Relaxed crystal structures

Ti3Ta2N6 (C2/m), relaxed in r2SCAN:
{"group": "C2/m", "cell": {"a": 5.195, "b": 8.996, "c": 5.204, "beta": 109.24}, "sites": [["Ta", "4g", 0, 0.1666, 0], ["Ti", "2c", 0, 0, 0.5], ["Ti", "4h", 0, 0.6559, 0.5], ["N", "4i", 0.2476, 0, 0.2503], ["N", "8j", 0.2573, 0.3294, 0.2603]]}

Ti2Ta3N6 (C2/m), relaxed in r2SCAN:
{"group": "C2/m", "cell": {"a": 5.235, "b": 9.163, "c": 5.198, "beta": 109.02}, "sites": [["Ti", "4g", 0, 0.162, 0], ["Ta", "2c", 0, 0, 0.5], ["Ta", "4h", 0, 0.6532, 0.5], ["N", "4i", 0.2456, 0, 0.2314], ["N", "8j", 0.2578, 0.3272, 0.2587]]}

Ti3Ta2N6 (I-4m2), relaxed in r2SCAN:
{"group": "I-4m2", "cell": {"a": 2.957, "c": 25.093}, "sites": [["Ti", "2a", 0, 0, 0], ["Ti", "4e", 0, 0, 0.4152], ["Ta", "4e", 0, 0, 0.1933], ["N", "2b", 0, 0, 0.5], ["N", "4e", 0, 0, 0.0862], ["N", "4e", 0, 0, 0.3332], ["N", "2c", 0, 0.5, 0.25]]}

Ti3W2N6 (I-4m2), relaxed in r2SCAN:
{"group": "I-4m2", "cell": {"a": 2.881, "c": 26.275}, "sites": [["Ti", "2a", 0, 0, 0], ["Ti", "4e", 0, 0, 0.418], ["W", "4e", 0, 0, 0.1928], ["N", "2b", 0, 0, 0.5], ["N", "4e", 0, 0, 0.0816], ["N", "4e", 0, 0, 0.3351], ["N", "2c", 0, 0.5, 0.25]]}

W2N3 (P-4m2), relaxed in r2SCAN:
{"group": "P-4m2", "cell": {"a": 2.891, "c": 5.795}, "sites": [["W", "2g", 0, 0.5, 0.2585], ["N", "2g", 0, 0.5, 0.6341], ["N", "1a", 0, 0, 0]]}

Ti3Ta2N6 (C2/m), relaxed in PBEsol:
{"group": "C2/m", "cell": {"a": 5.163, "b": 8.942, "c": 5.176, "beta": 109.22}, "sites": [["Ta", "4g", 0, 0.1666, 0], ["Ti", "2c", 0, 0, 0.5], ["Ti", "4h", 0, 0.6566, 0.5], ["N", "4i", 0.2501, 0, 0.2503], ["N", "8j", 0.256, 0.3308, 0.2602]]}

Ti3Ta2N6 (I-4m2), relaxed in PBEsol:
{"group": "I-4m2", "cell": {"a": 2.946, "c": 24.817}, "sites": [["Ti", "2a", 0, 0, 0], ["Ti", "4e", 0, 0, 0.4156], ["Ta", "4e", 0, 0, 0.1924], ["N", "2b", 0, 0, 0.5], ["N", "4e", 0, 0, 0.0868], ["N", "4e", 0, 0, 0.3331], ["N", "2c", 0, 0.5, 0.25]]}

Ti3Ta2N6 (C2/m), relaxed in r2SCAN:
{"group": "C2/m", "cell": {"a": 5.213, "b": 9.095, "c": 5.157, "beta": 108.79}, "sites": [["Ti", "4g", 0, 0.1627, 0], ["Ti", "2c", 0, 0, 0.5], ["Ta", "4h", 0, 0.6568, 0.5], ["N", "4i", 0.2409, 0, 0.2434], ["N", "8j", 0.2584, 0.3291, 0.2585]]}

Ti2Ta3N6 (C2/m), relaxed in r2SCAN:
{"group": "C2/m", "cell": {"a": 5.232, "b": 9.062, "c": 5.238, "beta": 109.64}, "sites": [["Ta", "4g", 0, 0.1667, 0], ["Ta", "2c", 0, 0, 0.5], ["Ti", "4h", 0, 0.6533, 0.5], ["N", "4i", 0.2541, 0, 0.243], ["N", "8j", 0.2553, 0.3284, 0.2603]]}
